Relaxed point defects in Nd4PoTe5 (Pmc21)

Each is one defect in a periodic cell, named by the atoms that it adds and removes. Nearby atoms may have rearranged, and its site needn't be the most stable one. Unless it was free, the lattice is the bulk crystal's, which may come from another functional.

Nd in place of one Po atom (Nd25Po5Te30, charge +4, atomic moments summing to 0.3 μB), relaxed in r2SCAN+rVV10:
60
Lattice="0 12.0271 0 0 0 12.3302 13.3105 0 0" pbc="T T T"
Nd 6.669 5.305 0.167
Po 4.338 7.561 0.557
Po 9.046 7.57 0.595
Te 6.644 2.361 1.348
Te 2.284 2.292 1.404
Te 11.045 2.254 1.413
Nd 13.236 6.723 2.363
Nd 6.652 8.977 2.44
Nd 2.451 9.509 2.452
Nd 10.849 9.631 2.474
Te 0.036 11.573 2.795
Te 4.63 11.558 2.792
Te 8.61 11.592 2.807
Te 2.254 5.266 3.343
Te 11.017 5.173 3.394
Te 6.66 5.369 3.366
Nd 0.009 2.779 3.681
Nd 4.51 2.895 3.687
Nd 8.778 2.871 3.685
Te 4.411 8.338 4.665
Te 8.922 8.352 4.66
Te 13.294 8.547 4.687
Te 2.269 1.523 5.599
Te 6.642 1.501 5.627
Te 11.045 1.502 5.586
Nd 4.465 11.252 5.993
Nd 8.855 11.257 6.011
Nd 0.012 11.42 6.059
Nd 6.658 6.83 6.349
Nd 2.205 6.809 6.371
Nd 11.085 6.802 6.391
Po 0.002 4.467 6.614
Po 4.433 4.516 6.636
Po 8.882 4.501 6.642
Te 2.205 9.726 7.597
Te 6.656 9.728 7.638
Te 11.114 9.723 7.607
Nd 6.642 2.938 8.507
Nd 2.228 2.977 8.545
Nd 11.089 2.957 8.538
Te 4.411 0.566 8.928
Te 8.899 0.563 8.939
Te 0.01 0.617 8.968
Te 2.19 6.678 9.536
Te 6.679 6.688 9.555
Te 11.155 6.683 9.563
Nd 0.012 9.085 9.804
Nd 4.444 9.054 9.872
Nd 8.889 9.051 9.882
Te 8.794 3.667 10.736
Te 4.521 3.671 10.757
Te 13.308 3.708 10.788
Te 2.159 10.467 11.771
Te 6.667 10.464 11.801
Te 11.177 10.472 11.778
Nd 4.453 0.727 12.052
Nd 8.857 0.735 12.063
Nd 0.014 0.803 12.1
Nd 2.337 5.11 12.285
Nd 10.949 5.057 12.29
